Relaxed structures from a DFT study of gaseous AlH(NHMe); name: hydrido(methylamido)aluminium

They can include metastable forms and fragments. An ion may have rearranged or come apart. Learned potentials proposed many of the starting structures.

The neutral form of AlH(NHMe) (1 Al, 1 C, 5 H and 1 N atoms, doublet), relaxed in ωB97X-D3(BJ):
8
pbc="F F F"
Al -1.598 -1.069 0.523
H -2.373 0.235 1.04
C 0.706 0.516 -0.225
N 0.028 -0.771 -0.123
H 0.95 0.772 -1.262
H 1.634 0.54 0.358
H 0.055 1.303 0.164
H 0.598 -1.526 -0.475

The cation of AlH(NHMe) (1 Al, 1 C, 5 H and 1 N atoms, charge +1, singlet), relaxed in ωB97X-D3(BJ):
8
pbc="F F F"
Al -1.626 -0.584 0.447
H -3.067 -0.536 1
C 0.907 0.561 -0.183
N -0.026 -0.59 -0.155
H 1.192 0.79 -1.21
H 1.798 0.338 0.405
H 0.431 1.447 0.244
H 0.392 -1.425 -0.546

The anion of AlH(NHMe) (1 Al, 1 C, 5 H and 1 N atoms, charge -1, singlet), relaxed in ωB97X-D3(BJ):
8
pbc="F F F"
Al 1.088 -1.222 -1.15
H 1.416 -0.332 -2.568
C -0.519 0.119 0.945
N 0.115 0.137 -0.351
H -1.614 0.253 0.904
H -0.13 0.885 1.639
H -0.335 -0.856 1.413
H -0.022 1.016 -0.831
